Relaxed point defects in MgTiO3 (R-3)

Each is one defect in a periodic cell, named by the atoms that it adds and removes. Nearby atoms may have rearranged, and its site needn't be the most stable one. Unless it was free, the lattice is the bulk crystal's, which may come from another functional.

O in place of one Mg atom (Mg15O49Ti16, charge +1, atomic moments summing to 0.9 μB), loosely relaxed in r2SCAN:
80
Lattice="-5.0537 -8.7533 0 -10.1074 0 0 -5.0537 -2.9178 -9.2521" pbc="T T T"
Mg -15.155 -8.741 -8.922
Mg -10.12 -8.727 -8.878
Mg -12.64 -4.358 -8.91
Mg -7.587 -4.368 -8.873
O -14.181 -10.302 -8.097
O -9.127 -10.273 -8.067
O -17.003 -8.803 -8.064
O -11.973 -8.795 -8.099
O -6.601 -5.934 -8.075
O -14.471 -4.456 -8.052
O -9.417 -4.449 -8.058
O -11.762 -2.724 -8.098
O -6.732 -2.727 -8.09
O -14.311 -7.122 -8.045
O -9.267 -7.113 -8.037
O -11.647 -5.905 -8.042
Ti -10.117 -2.896 -7.253
Ti -12.638 -7.282 -7.237
Ti -7.567 -7.27 -7.228
Ti -5.053 -2.906 -7.157
Ti -17.69 -10.197 -6.653
Ti -12.638 -10.204 -6.67
Ti -15.143 -5.812 -6.627
Ti -10.097 -5.822 -6.633
O -13.524 -2.863 -5.959
O -10.973 -10.317 -5.936
O -5.789 -4.319 -5.921
O -15.991 -10.367 -5.84
O -13.324 -8.652 -5.826
O -8.303 -8.695 -5.782
O -16.165 -7.205 -5.83
O -11.103 -7.177 -5.813
O -13.484 -5.971 -5.778
O -8.424 -5.993 -5.811
O -10.779 -4.277 -5.828
O -8.56 -2.821 -5.842
Mg -10.171 -8.773 -5.008
Mg -15.166 -8.735 -4.979
Mg -12.59 -4.327 -4.986
Mg -7.514 -4.333 -4.949
Mg -7.603 -7.306 -4.359
Mg -10.063 -2.895 -4.378
Mg -12.634 -7.283 -4.343
O -4.744 -2.958 -3.824
O -4.192 -1.792 -3.474
O -11.582 -8.87 -3.429
O -6.611 -8.85 -3.426
O -9.435 -7.466 -3.41
O -14.473 -7.326 -3.409
O -6.749 -5.667 -3.429
O -11.851 -5.627 -3.392
O -9.168 -4.494 -3.441
O -4.087 -4.122 -3.436
O -11.86 -2.997 -3.383
O -7.097 -3.031 -3.4
O -9.27 -1.237 -3.412
Ti -10.099 -5.845 -2.652
Ti -7.547 -1.489 -2.611
Ti -5.195 -5.9 -2.495
Ti -2.319 -1.473 -2.481
Ti -15.038 -8.735 -2.063
Ti -7.633 -4.338 -2
Ti -10.204 -8.666 -1.95
Ti -12.535 -4.357 -1.939
O -8.46 -8.957 -1.3
O -13.647 -5.689 -1.254
O -13.457 -8.881 -1.192
O -10.864 -7.192 -1.171
O -5.777 -7.181 -1.236
O -8.606 -5.778 -1.249
O -10.9 -4.54 -1.173
O -5.916 -4.513 -1.224
O -8.298 -2.814 -1.169
O -3.169 -2.83 -1.156
O -11.044 -1.352 -1.197
O -6.045 -1.4 -1.231
Mg -7.609 -7.311 -0.299
Mg -5.041 -2.906 -0.269
Mg -12.685 -7.243 -0.248
Mg -10.081 -2.899 -0.221

O in place of one Mg atom (Mg15O49Ti16, charge +5, atomic moments summing to 2.5 μB), loosely relaxed in r2SCAN:
80
Lattice="-5.0537 -8.7533 0 -10.1074 0 0 -5.0537 -2.9178 -9.2521" pbc="T T T"
Mg -7.647 -4.432 -8.975
Mg -15.184 -8.757 -8.918
Mg -10.094 -8.74 -8.936
Mg -12.574 -4.394 -8.933
O -9.131 -10.294 -8.095
O -14.308 -7.143 -8.055
O -11.637 -5.96 -8.086
O -14.398 -4.492 -8.127
O -9.435 -4.474 -8.055
O -11.77 -2.729 -8.084
O -14.161 -10.319 -8.044
O -11.898 -8.9 -8.029
O -17.015 -8.819 -8.025
O -9.259 -7.125 -8.04
O -6.609 -5.876 -8.022
O -6.731 -2.868 -8.007
Ti -12.56 -7.302 -7.232
Ti -7.643 -7.328 -7.17
Ti -10.16 -2.96 -7.237
Ti -4.861 -2.98 -7.24
Ti -12.796 -10.182 -6.663
Ti -15.088 -5.993 -6.711
Ti -10.1 -5.821 -6.656
Ti -17.644 -10.197 -6.632
O -10.898 -10.192 -6.052
O -5.948 -4.337 -6.129
O -13.579 -2.875 -5.946
O -15.992 -10.399 -5.824
O -13.362 -8.659 -5.819
O -8.275 -8.682 -5.789
O -16.142 -7.215 -5.809
O -11.139 -7.176 -5.842
O -13.474 -5.988 -5.837
O -8.458 -6.049 -5.799
O -10.776 -4.276 -5.832
O -8.502 -2.833 -5.765
Mg -7.595 -4.443 -4.978
Mg -12.629 -4.33 -4.963
Mg -15.183 -8.768 -4.934
Mg -10.136 -8.65 -4.948
Mg -12.679 -7.261 -4.337
Mg -7.57 -7.29 -4.298
Mg -10.084 -2.925 -4.32
O -5.114 -2.656 -3.849
O -14.043 -4.634 -3.474
O -6.417 -2.73 -3.54
O -6.614 -8.866 -3.419
O -11.646 -8.773 -3.409
O -14.511 -7.385 -3.4
O -9.408 -7.422 -3.392
O -11.785 -5.658 -3.423
O -6.725 -5.579 -3.443
O -9.035 -4.443 -3.402
O -11.935 -3.016 -3.435
O -4.457 -1.519 -3.446
O -9.242 -1.285 -3.426
Ti -10.115 -5.823 -2.642
Ti -5.114 -5.873 -2.535
Ti -2.389 -1.534 -2.535
Ti -7.641 -1.265 -2.513
Ti -15.2 -8.715 -2.057
Ti -7.622 -4.481 -1.951
Ti -12.598 -4.413 -1.957
Ti -10.168 -8.669 -1.937
O -8.451 -8.971 -1.269
O -8.203 -2.834 -1.318
O -13.492 -8.891 -1.217
O -10.815 -7.157 -1.172
O -5.804 -7.23 -1.19
O -13.63 -5.757 -1.195
O -8.574 -5.776 -1.152
O -10.912 -4.537 -1.198
O -5.876 -4.546 -1.234
O -3.247 -2.856 -1.231
O -11.104 -1.413 -1.241
O -6.056 -1.34 -1.188
Mg -12.652 -7.266 -0.275
Mg -7.643 -7.342 -0.321
Mg -10.024 -2.899 -0.347
Mg -5.069 -2.922 -0.315

O in place of one Mg atom (Mg15O49Ti16, charge -1, atomic moments summing to 0.9 μB), loosely relaxed in r2SCAN:
80
Lattice="-5.0537 -8.7533 0 -10.1074 0 0 -5.0537 -2.9178 -9.2521" pbc="T T T"
Mg -10.124 -8.78 -8.952
Mg -15.165 -8.75 -8.971
Mg -12.663 -4.384 -8.961
Mg -7.58 -4.397 -8.925
O -14.2 -10.314 -8.106
O -16.994 -8.829 -8.074
O -11.972 -8.821 -8.103
O -14.322 -7.142 -8.079
O -6.596 -5.951 -8.07
O -11.656 -5.918 -8.072
O -14.484 -4.467 -8.067
O -9.422 -4.465 -8.058
O -11.791 -2.756 -8.088
O -6.752 -2.76 -8.086
O -9.131 -10.301 -8.045
O -9.288 -7.14 -8.042
Ti -12.646 -7.291 -7.266
Ti -7.59 -7.305 -7.251
Ti -10.13 -2.909 -7.257
Ti -5.072 -2.935 -7.145
Ti -17.714 -10.212 -6.658
Ti -12.652 -10.222 -6.688
Ti -15.166 -5.847 -6.659
Ti -10.104 -5.814 -6.635
O -16.003 -10.38 -5.855
O -10.995 -10.325 -5.947
O -8.302 -8.653 -5.85
O -5.787 -4.344 -5.926
O -13.568 -2.851 -5.926
O -8.578 -2.844 -5.856
O -13.339 -8.672 -5.848
O -16.163 -7.229 -5.835
O -11.118 -7.189 -5.847
O -13.485 -6.008 -5.837
O -8.432 -5.983 -5.83
O -10.838 -4.293 -5.839
Mg -10.2 -8.748 -5.051
Mg -15.167 -8.764 -4.939
Mg -12.72 -4.346 -4.911
Mg -7.496 -4.331 -4.922
Mg -12.647 -7.296 -4.353
Mg -10.098 -2.922 -4.378
Mg -7.587 -7.314 -4.339
O -9.056 -9.877 -3.805
O -9.141 -4.47 -3.468
O -11.599 -8.864 -3.448
O -6.577 -8.866 -3.415
O -14.463 -7.405 -3.432
O -9.419 -7.394 -3.409
O -11.77 -5.716 -3.421
O -6.744 -5.68 -3.442
O -3.96 -4.616 -3.374
O -11.908 -3.025 -3.431
O -7.033 -3.038 -3.399
O -9.266 -1.3 -3.445
O -4.386 -2.214 -3.148
Ti -10.086 -5.788 -2.642
Ti -5.071 -5.838 -2.632
Ti -7.579 -1.504 -2.635
Ti -2.447 -1.55 -2.55
Ti -15.146 -8.737 -2.044
Ti -10.196 -8.654 -1.992
Ti -12.653 -4.464 -1.983
Ti -7.565 -4.363 -2.017
O -8.483 -8.987 -1.269
O -13.485 -8.928 -1.209
O -10.856 -7.218 -1.16
O -5.764 -7.232 -1.211
O -13.631 -5.797 -1.152
O -8.569 -5.779 -1.236
O -10.914 -4.576 -1.22
O -5.886 -4.54 -1.216
O -8.289 -2.845 -1.182
O -11.104 -1.396 -1.226
O -6.042 -1.376 -1.224
O -3.139 -2.927 -1.093
Mg -12.685 -7.322 -0.251
Mg -7.595 -7.333 -0.33
Mg -10.116 -2.928 -0.289
Mg -5.044 -2.918 -0.293

O in place of one Ti atom (Mg16O49Ti15, charge -2), loosely relaxed in r2SCAN:
80
Lattice="-5.0537 -8.7533 0 -10.1074 0 0 -5.0537 -2.9178 -9.2521" pbc="T T T"
Mg -15.107 -8.737 -8.966
Mg -12.621 -4.366 -8.961
Mg -10.087 -8.771 -8.927
Mg -7.609 -4.427 -8.943
O -14.167 -10.313 -8.108
O -8.941 -10.127 -8.081
O -16.893 -8.78 -8.09
O -14.289 -7.07 -8.106
O -14.56 -4.413 -8.112
O -5.051 -3.069 -8.103
O -6.849 -2.821 -8.083
O -11.913 -8.853 -8.045
O -9.245 -7.127 -8.05
O -11.664 -5.917 -8.047
O -6.592 -5.913 -8.02
O -9.423 -4.462 -8.037
O -11.786 -2.783 -8.045
Ti -7.553 -7.369 -7.235
Ti -12.67 -7.309 -7.23
Ti -10.088 -2.847 -7.221
Ti -17.829 -10.336 -6.649
Ti -12.46 -10.27 -6.622
Ti -10.094 -5.819 -6.628
Ti -15.242 -5.736 -6.569
O -15.975 -10.391 -5.863
O -13.333 -8.662 -5.865
O -8.255 -8.671 -5.815
O -16.145 -7.226 -5.818
O -11.088 -7.195 -5.813
O -13.49 -5.989 -5.839
O -8.437 -6.005 -5.794
O -10.785 -4.31 -5.785
O -8.544 -2.827 -5.819
O -11.002 -10.274 -5.659
O -13.494 -2.848 -5.661
O -5.813 -4.423 -5.635
Mg -15.153 -8.779 -4.973
Mg -10.071 -8.708 -4.911
Mg -12.606 -4.418 -4.901
Mg -7.631 -4.379 -4.891
Mg -5.043 -2.923 -4.509
Mg -12.643 -7.316 -4.366
Mg -7.555 -7.301 -4.352
Mg -10.113 -2.901 -4.361
O -11.652 -8.808 -3.383
O -6.585 -8.847 -3.424
O -14.465 -7.381 -3.427
O -9.387 -7.374 -3.423
O -11.787 -5.694 -3.424
O -6.757 -5.696 -3.364
O -4.061 -4.46 -3.406
O -9.131 -4.448 -3.409
O -11.902 -3.015 -3.38
O -6.872 -3.013 -3.398
O -9.251 -1.292 -3.425
O -4.212 -1.296 -3.41
Ti -10.103 -5.841 -2.622
Ti -5.04 -5.838 -2.619
Ti -7.57 -1.466 -2.63
Ti -2.525 -1.458 -2.631
Ti -15.153 -8.758 -1.978
Ti -10.105 -8.772 -2.005
Ti -12.642 -4.369 -2.007
Ti -7.561 -4.375 -1.991
O -13.46 -8.919 -1.202
O -8.415 -8.933 -1.219
O -10.784 -7.214 -1.205
O -5.743 -7.216 -1.193
O -13.611 -5.756 -1.223
O -8.553 -5.756 -1.196
O -10.946 -4.555 -1.212
O -5.891 -4.544 -1.176
O -8.281 -2.826 -1.195
O -3.231 -2.846 -1.182
O -11.091 -1.394 -1.213
O -6.027 -1.385 -1.191
Mg -12.594 -7.273 -0.276
Mg -7.569 -7.315 -0.285
Mg -10.135 -2.943 -0.307
Mg -5.059 -2.925 -0.252

O in place of one Ti atom (Mg16O49Ti15, charge -4), loosely relaxed in r2SCAN:
80
Lattice="-5.0537 -8.7533 0 -10.1074 0 0 -5.0537 -2.9178 -9.2521" pbc="T T T"
Mg -15.136 -8.753 -9.009
Mg -10.135 -8.701 -8.938
Mg -7.571 -4.367 -8.856
Mg -12.65 -4.316 -8.909
O -14.247 -10.247 -8.107
O -8.966 -9.911 -8.064
O -11.927 -8.821 -8.065
O -16.874 -8.745 -8.14
O -14.311 -7.206 -8.098
O -9.258 -7.082 -8.057
O -14.365 -4.822 -8.071
O -14.29 -3.312 -8.079
O -11.744 -2.708 -8.092
O -6.951 -2.715 -8.066
O -11.667 -5.916 -8.034
O -6.625 -5.923 -8.006
O -9.437 -4.431 -8.029
Ti -7.567 -7.424 -7.229
Ti -12.717 -7.334 -7.211
Ti -10.084 -2.785 -7.203
Ti -17.958 -10.439 -6.738
Ti -12.403 -10.348 -6.708
Ti -10.115 -5.81 -6.637
Ti -15.243 -5.72 -6.584
O -16.013 -10.402 -5.86
O -13.329 -8.654 -5.859
O -8.253 -8.681 -5.807
O -16.162 -7.248 -5.823
O -11.08 -7.194 -5.802
O -13.508 -6.019 -5.782
O -8.463 -5.999 -5.778
O -10.819 -4.312 -5.774
O -8.566 -2.82 -5.798
O -10.975 -10.279 -5.655
O -5.834 -4.418 -5.635
O -13.489 -2.836 -5.53
Mg -15.158 -8.793 -5.029
Mg -10.068 -8.716 -4.939
Mg -12.625 -4.441 -4.896
Mg -7.652 -4.376 -4.908
Mg -5.068 -2.922 -4.517
Mg -12.653 -7.334 -4.387
Mg -7.554 -7.311 -4.381
Mg -10.14 -2.894 -4.384
O -11.647 -8.814 -3.402
O -6.592 -8.842 -3.398
O -14.481 -7.372 -3.433
O -9.39 -7.375 -3.429
O -11.803 -5.699 -3.425
O -6.766 -5.699 -3.368
O -9.146 -4.441 -3.421
O -4.072 -4.446 -3.388
O -6.878 -3.017 -3.404
O -9.274 -1.294 -3.435
O -4.22 -1.293 -3.378
O -11.893 -3.007 -3.337
Ti -10.114 -5.842 -2.643
Ti -5.049 -5.842 -2.627
Ti -7.59 -1.453 -2.649
Ti -2.536 -1.447 -2.605
Ti -15.163 -8.751 -1.966
Ti -10.122 -8.771 -2.006
Ti -7.57 -4.363 -2.002
Ti -12.654 -4.348 -2
O -13.427 -8.871 -1.308
O -8.431 -8.914 -1.216
O -10.816 -7.203 -1.235
O -5.754 -7.199 -1.197
O -8.562 -5.763 -1.223
O -13.627 -5.742 -1.24
O -10.946 -4.549 -1.23
O -5.9 -4.516 -1.184
O -8.299 -2.824 -1.236
O -3.231 -2.828 -1.164
O -11.08 -1.382 -1.174
O -6.046 -1.379 -1.188
Mg -7.589 -7.307 -0.251
Mg -12.647 -7.248 -0.263
Mg -10.135 -2.971 -0.272
Mg -5.066 -2.886 -0.221

O in place of one Ti atom (Mg16O49Ti15, charge -1, atomic moments summing to 0.9 μB), loosely relaxed in r2SCAN:
80
Lattice="-5.0537 -8.7533 0 -10.1074 0 0 -5.0537 -2.9178 -9.2521" pbc="T T T"
Mg -7.619 -4.483 -8.984
Mg -12.619 -4.346 -8.969
Mg -15.103 -8.764 -8.946
Mg -10.118 -8.736 -8.943
O -5.171 -3.077 -8.407
O -14.082 -10.356 -8.102
O -8.944 -10.061 -8.055
O -16.917 -8.807 -8.08
O -14.297 -7.069 -8.1
O -11.671 -5.904 -8.059
O -14.618 -4.351 -8.108
O -6.573 -2.98 -8.066
O -11.925 -8.869 -8.022
O -9.251 -7.123 -8.045
O -6.6 -5.936 -8.019
O -9.405 -4.468 -8.041
O -11.781 -2.766 -8.036
Ti -7.567 -7.374 -7.224
Ti -12.667 -7.256 -7.238
Ti -10.069 -2.87 -7.22
Ti -17.776 -10.337 -6.601
Ti -12.502 -10.173 -6.561
Ti -10.08 -5.821 -6.624
Ti -15.274 -5.745 -6.565
O -15.947 -10.387 -5.859
O -13.493 -5.984 -5.863
O -13.34 -8.656 -5.821
O -8.249 -8.676 -5.806
O -16.151 -7.227 -5.809
O -11.097 -7.185 -5.821
O -8.439 -6.011 -5.788
O -10.772 -4.297 -5.8
O -8.517 -2.83 -5.84
O -11.001 -10.259 -5.662
O -13.501 -2.854 -5.683
O -5.817 -4.42 -5.633
Mg -15.17 -8.769 -4.936
Mg -10.074 -8.698 -4.899
Mg -12.602 -4.421 -4.91
Mg -7.628 -4.377 -4.881
Mg -5.051 -2.918 -4.502
Mg -12.647 -7.306 -4.345
Mg -7.56 -7.298 -4.333
Mg -10.105 -2.901 -4.348
O -11.65 -8.799 -3.374
O -6.585 -8.849 -3.422
O -14.473 -7.382 -3.415
O -9.385 -7.374 -3.41
O -11.789 -5.694 -3.425
O -6.766 -5.693 -3.357
O -4.067 -4.471 -3.412
O -9.133 -4.445 -3.405
O -11.912 -3.022 -3.404
O -6.876 -3.005 -3.391
O -9.248 -1.287 -3.419
O -4.213 -1.293 -3.407
Ti -10.106 -5.836 -2.612
Ti -5.053 -5.835 -2.616
Ti -7.562 -1.453 -2.622
Ti -2.522 -1.473 -2.641
Ti -15.158 -8.767 -1.974
Ti -10.09 -8.768 -1.997
Ti -12.65 -4.384 -2.016
Ti -7.571 -4.363 -1.988
O -13.465 -8.909 -1.187
O -8.398 -8.941 -1.195
O -10.768 -7.217 -1.186
O -5.755 -7.224 -1.177
O -13.623 -5.759 -1.215
O -8.564 -5.739 -1.183
O -10.962 -4.572 -1.209
O -5.901 -4.543 -1.172
O -3.243 -2.857 -1.196
O -8.283 -2.818 -1.181
O -11.092 -1.434 -1.244
O -6.029 -1.375 -1.185
Mg -12.589 -7.271 -0.293
Mg -7.581 -7.287 -0.316
Mg -10.138 -2.975 -0.322
Mg -5.069 -2.922 -0.269

O in place of one Ti atom (Mg16O49Ti15, charge -3, atomic moments summing to 0.9 μB), loosely relaxed in r2SCAN:
80
Lattice="-5.0537 -8.7533 0 -10.1074 0 0 -5.0537 -2.9178 -9.2521" pbc="T T T"
Mg -15.14 -8.711 -8.988
Mg -12.54 -4.385 -8.981
Mg -10.099 -8.762 -8.914
Mg -7.59 -4.364 -8.891
O -14.955 -3.341 -8.165
O -14.288 -10.236 -8.102
O -8.944 -10.052 -8.058
O -11.921 -8.828 -8.063
O -16.892 -8.736 -8.104
O -14.288 -7.123 -8.1
O -9.236 -7.11 -8.056
O -14.34 -4.623 -8.108
O -7.025 -2.707 -8.073
O -11.646 -5.935 -8.041
O -6.574 -5.883 -8.011
O -9.444 -4.442 -8.035
O -11.809 -2.768 -8.049
Ti -7.553 -7.356 -7.232
Ti -12.685 -7.343 -7.212
Ti -10.099 -2.798 -7.215
Ti -17.882 -10.33 -6.674
Ti -12.439 -10.33 -6.684
Ti -10.112 -5.802 -6.635
Ti -15.225 -5.747 -6.561
O -13.334 -8.643 -5.858
O -16.002 -10.386 -5.848
O -8.253 -8.647 -5.802
O -16.139 -7.229 -5.807
O -11.08 -7.192 -5.806
O -13.491 -5.993 -5.807
O -8.44 -5.992 -5.798
O -10.807 -4.312 -5.775
O -8.58 -2.82 -5.798
O -10.992 -10.279 -5.665
O -13.505 -2.852 -5.654
O -5.816 -4.433 -5.636
Mg -15.147 -8.787 -4.98
Mg -10.08 -8.714 -4.928
Mg -12.616 -4.412 -4.902
Mg -7.641 -4.368 -4.909
Mg -5.051 -2.919 -4.531
Mg -12.644 -7.321 -4.373
Mg -7.555 -7.302 -4.357
Mg -10.126 -2.897 -4.37
O -11.652 -8.811 -3.389
O -6.581 -8.841 -3.402
O -14.459 -7.384 -3.409
O -9.391 -7.372 -3.428
O -11.794 -5.691 -3.425
O -6.753 -5.704 -3.363
O -4.066 -4.453 -3.397
O -9.134 -4.449 -3.419
O -11.908 -3.01 -3.372
O -6.869 -3.021 -3.412
O -9.26 -1.296 -3.415
O -4.209 -1.293 -3.408
Ti -10.109 -5.838 -2.632
Ti -5.034 -5.845 -2.614
Ti -7.574 -1.47 -2.649
Ti -2.526 -1.448 -2.62
Ti -10.108 -8.765 -2.013
Ti -12.649 -4.358 -2.005
Ti -7.553 -4.381 -2.003
Ti -15.148 -8.76 -1.938
O -13.432 -8.922 -1.216
O -8.424 -8.919 -1.229
O -10.806 -7.209 -1.221
O -5.748 -7.215 -1.179
O -13.611 -5.751 -1.225
O -8.561 -5.753 -1.209
O -10.942 -4.542 -1.222
O -5.887 -4.543 -1.178
O -8.269 -2.836 -1.222
O -3.221 -2.836 -1.17
O -11.086 -1.407 -1.198
O -6.012 -1.4 -1.204
Mg -12.613 -7.265 -0.251
Mg -7.608 -7.298 -0.262
Mg -10.107 -2.957 -0.291
Mg -5.037 -2.925 -0.24

O in place of one Ti atom (Mg16O49Ti15, charge +1, atomic moments summing to 2.5 μB), loosely relaxed in r2SCAN:
80
Lattice="-5.0537 -8.7533 0 -10.1074 0 0 -5.0537 -2.9178 -9.2521" pbc="T T T"
Mg -15.16 -8.727 -8.962
Mg -10.175 -8.741 -8.986
Mg -7.593 -4.438 -9.001
Mg -12.471 -4.349 -9.006
O -9.125 -10.497 -8.079
O -14.205 -10.286 -8.082
O -17.042 -8.88 -8.076
O -9.263 -7.163 -8.072
O -14.322 -7.015 -8.102
O -9.407 -4.493 -8.075
O -7.143 -2.724 -8.087
O -11.94 -8.833 -8.025
O -11.639 -5.92 -8.049
O -6.559 -5.9 -8.027
O -14.27 -4.047 -7.965
O -4.835 -2.888 -7.994
O -11.737 -2.74 -8
Ti -12.687 -7.278 -7.24
Ti -7.62 -7.285 -7.238
Ti -9.978 -2.952 -7.234
Ti -17.515 -10.194 -6.649
Ti -12.525 -10.181 -6.57
Ti -10.143 -5.851 -6.633
Ti -15.262 -5.827 -6.537
O -8.269 -8.7 -5.878
O -13.487 -5.974 -5.856
O -15.951 -10.347 -5.787
O -13.358 -8.625 -5.838
O -16.16 -7.258 -5.802
O -11.106 -7.199 -5.816
O -8.428 -6.04 -5.846
O -10.771 -4.307 -5.815
O -8.576 -2.822 -5.804
O -10.992 -10.303 -5.715
O -5.787 -4.414 -5.688
O -13.428 -2.818 -5.613
Mg -15.123 -8.738 -4.872
Mg -10.087 -8.734 -4.927
Mg -12.575 -4.48 -4.876
Mg -7.617 -4.392 -4.909
Mg -5.087 -2.939 -4.461
Mg -12.639 -7.323 -4.336
Mg -7.569 -7.314 -4.325
Mg -10.089 -2.918 -4.316
O -4.201 -1.312 -3.453
O -6.586 -8.855 -3.407
O -11.644 -8.829 -3.404
O -14.463 -7.383 -3.407
O -9.397 -7.386 -3.444
O -11.799 -5.711 -3.41
O -6.767 -5.703 -3.381
O -9.131 -4.462 -3.416
O -4.073 -4.483 -3.401
O -11.937 -3.023 -3.442
O -6.892 -3.016 -3.407
O -9.259 -1.292 -3.401
Ti -10.098 -5.852 -2.625
Ti -5.076 -5.847 -2.618
Ti -7.568 -1.465 -2.628
Ti -2.546 -1.464 -2.634
Ti -15.158 -8.767 -1.982
Ti -10.096 -8.768 -2.038
Ti -12.673 -4.413 -2.011
Ti -7.579 -4.364 -2.002
O -8.415 -8.942 -1.253
O -13.456 -8.919 -1.18
O -10.758 -7.227 -1.203
O -5.754 -7.237 -1.158
O -13.639 -5.778 -1.166
O -8.588 -5.723 -1.195
O -10.98 -4.586 -1.208
O -5.905 -4.553 -1.191
O -3.212 -2.857 -1.201
O -8.271 -2.815 -1.174
O -11.063 -1.39 -1.154
O -6.007 -1.394 -1.214
Mg -12.554 -7.302 -0.379
Mg -10.133 -2.998 -0.38
Mg -7.629 -7.271 -0.343
Mg -5.04 -2.945 -0.313

Mg in place of one O atom (Mg17O47Ti16, charge +2), loosely relaxed in r2SCAN:
80
Lattice="-5.0537 -8.7533 0 -10.1074 0 0 -5.0537 -2.9178 -9.2521" pbc="T T T"
Mg -15.149 -8.759 -9.015
Mg -10.12 -8.758 -8.991
Mg -12.639 -4.413 -8.994
Mg -7.584 -4.381 -8.749
O -9.118 -10.339 -8.166
O -17.019 -8.759 -8.22
O -11.766 -2.785 -8.156
O -11.935 -8.853 -8.059
O -14.331 -7.145 -8.062
O -11.657 -5.935 -8.057
O -14.211 -10.295 -8.047
O -9.286 -7.147 -8.041
O -6.584 -5.915 -8.004
O -14.423 -4.473 -8.031
O -9.433 -4.473 -8.042
O -6.748 -2.723 -8.032
Ti -12.648 -7.315 -7.26
Ti -7.628 -7.278 -7.211
Ti -5.04 -2.967 -7.238
Ti -10.056 -2.928 -7.221
Ti -17.627 -10.19 -7.134
Ti -12.587 -10.216 -6.636
Ti -15.164 -5.877 -6.632
Ti -10.153 -5.845 -6.634
O -16.115 -10.397 -5.868
O -8.242 -8.737 -5.863
O -10.931 -10.386 -5.797
O -13.321 -8.686 -5.839
O -16.15 -7.237 -5.817
O -11.111 -7.214 -5.826
O -13.486 -6.045 -5.831
O -8.435 -6.009 -5.844
O -10.83 -4.302 -5.82
O -5.68 -4.267 -5.822
O -8.586 -2.843 -5.844
Mg -15.132 -8.778 -4.976
Mg -10.117 -8.734 -4.979
Mg -12.637 -4.484 -4.927
Mg -7.586 -4.392 -4.937
Mg -2.561 -1.48 -4.682
Mg -12.645 -7.334 -4.356
Mg -7.567 -7.281 -4.321
Mg -10.107 -2.976 -4.318
Mg -5.154 -2.926 -4.264
O -9.407 -7.412 -3.462
O -6.744 -5.664 -3.453
O -9.129 -4.499 -3.452
O -4.075 -4.456 -3.466
O -12.005 -2.951 -3.457
O -9.299 -1.318 -3.468
O -11.651 -8.872 -3.436
O -6.662 -8.936 -3.434
O -14.49 -7.404 -3.445
O -11.808 -5.696 -3.43
O -6.945 -3.03 -3.446
O -4.135 -1.333 -3.447
Ti -10.089 -5.869 -2.657
Ti -5.068 -5.823 -2.655
Ti -7.634 -1.496 -2.644
Ti -2.548 -1.469 -2.216
Ti -10.166 -8.791 -2.067
Ti -15.182 -8.734 -2.071
Ti -12.614 -4.41 -2.062
Ti -7.596 -4.398 -2.015
O -13.513 -8.963 -1.262
O -10.803 -7.241 -1.255
O -13.649 -5.744 -1.258
O -10.95 -4.541 -1.253
O -5.775 -7.229 -1.242
O -8.581 -5.783 -1.225
O -5.908 -4.556 -1.227
O -8.298 -2.852 -1.219
O -6.044 -1.411 -1.242
O -8.467 -8.936 -1.128
O -3.22 -2.878 -1.123
O -11.093 -1.366 -1.123
Mg -12.665 -7.316 -0.581
Mg -7.588 -7.294 -0.279
Mg -10.11 -2.941 -0.275
Mg -5.079 -2.942 -0.277

Mg in place of one O atom (Mg17O47Ti16, charge +3, atomic moments summing to 0.5 μB), loosely relaxed in r2SCAN:
80
Lattice="-5.0537 -8.7533 0 -10.1074 0 0 -5.0537 -2.9178 -9.2521" pbc="T T T"
Mg -15.125 -8.753 -9.018
Mg -10.121 -8.755 -8.987
Mg -12.641 -4.404 -8.991
Mg -7.616 -4.398 -8.78
O -16.991 -8.744 -8.214
O -11.778 -2.761 -8.153
O -9.125 -10.338 -8.117
O -11.942 -8.864 -8.053
O -11.656 -5.937 -8.056
O -6.765 -2.756 -8.063
O -14.195 -10.298 -8.039
O -14.328 -7.134 -8.05
O -9.277 -7.139 -8.04
O -6.588 -5.9 -8.011
O -14.429 -4.462 -8.023
O -9.449 -4.473 -8.043
Ti -12.641 -7.315 -7.263
Ti -5.125 -2.961 -7.28
Ti -17.604 -10.106 -7.162
Ti -7.626 -7.207 -7.2
Ti -10.069 -2.933 -7.224
Ti -12.624 -10.199 -6.632
Ti -15.14 -5.867 -6.625
Ti -10.168 -5.842 -6.638
O -16.124 -10.387 -5.877
O -8.244 -8.765 -5.88
O -10.911 -10.414 -5.843
O -13.321 -8.691 -5.825
O -16.154 -7.22 -5.819
O -11.112 -7.215 -5.83
O -13.476 -6.047 -5.822
O -8.434 -6.016 -5.843
O -10.844 -4.3 -5.822
O -5.664 -4.251 -5.822
O -8.593 -2.844 -5.85
Mg -15.136 -8.762 -4.966
Mg -10.119 -8.747 -4.985
Mg -12.597 -4.539 -4.864
Mg -7.586 -4.388 -4.936
Mg -17.68 -10.199 -4.67
Mg -12.641 -7.351 -4.339
Mg -7.562 -7.271 -4.3
Mg -10.1 -2.978 -4.311
Mg -5.176 -2.936 -4.224
O -9.406 -7.42 -3.473
O -6.732 -5.656 -3.455
O -9.128 -4.509 -3.458
O -4.07 -4.46 -3.466
O -12.01 -2.958 -3.48
O -9.303 -1.314 -3.471
O -4.126 -1.345 -3.475
O -11.646 -8.888 -3.448
O -6.66 -8.926 -3.432
O -14.487 -7.403 -3.436
O -11.809 -5.718 -3.406
O -6.964 -3.031 -3.445
Ti -10.073 -5.881 -2.656
Ti -5.068 -5.82 -2.648
Ti -7.647 -1.495 -2.638
Ti -2.543 -1.482 -2.212
Ti -10.171 -8.796 -2.078
Ti -15.189 -8.729 -2.073
Ti -12.608 -4.425 -2.039
Ti -7.596 -4.394 -2.016
O -13.521 -8.97 -1.258
O -10.788 -7.25 -1.252
O -5.768 -7.229 -1.229
O -8.579 -5.786 -1.228
O -13.643 -5.747 -1.24
O -5.908 -4.558 -1.226
O -10.944 -4.54 -1.247
O -8.295 -2.853 -1.213
O -6.047 -1.411 -1.243
O -8.469 -8.948 -1.145
O -3.222 -2.882 -1.123
O -11.096 -1.378 -1.136
Mg -12.652 -7.334 -0.612
Mg -7.591 -7.3 -0.299
Mg -10.104 -2.936 -0.278
Mg -5.089 -2.943 -0.289
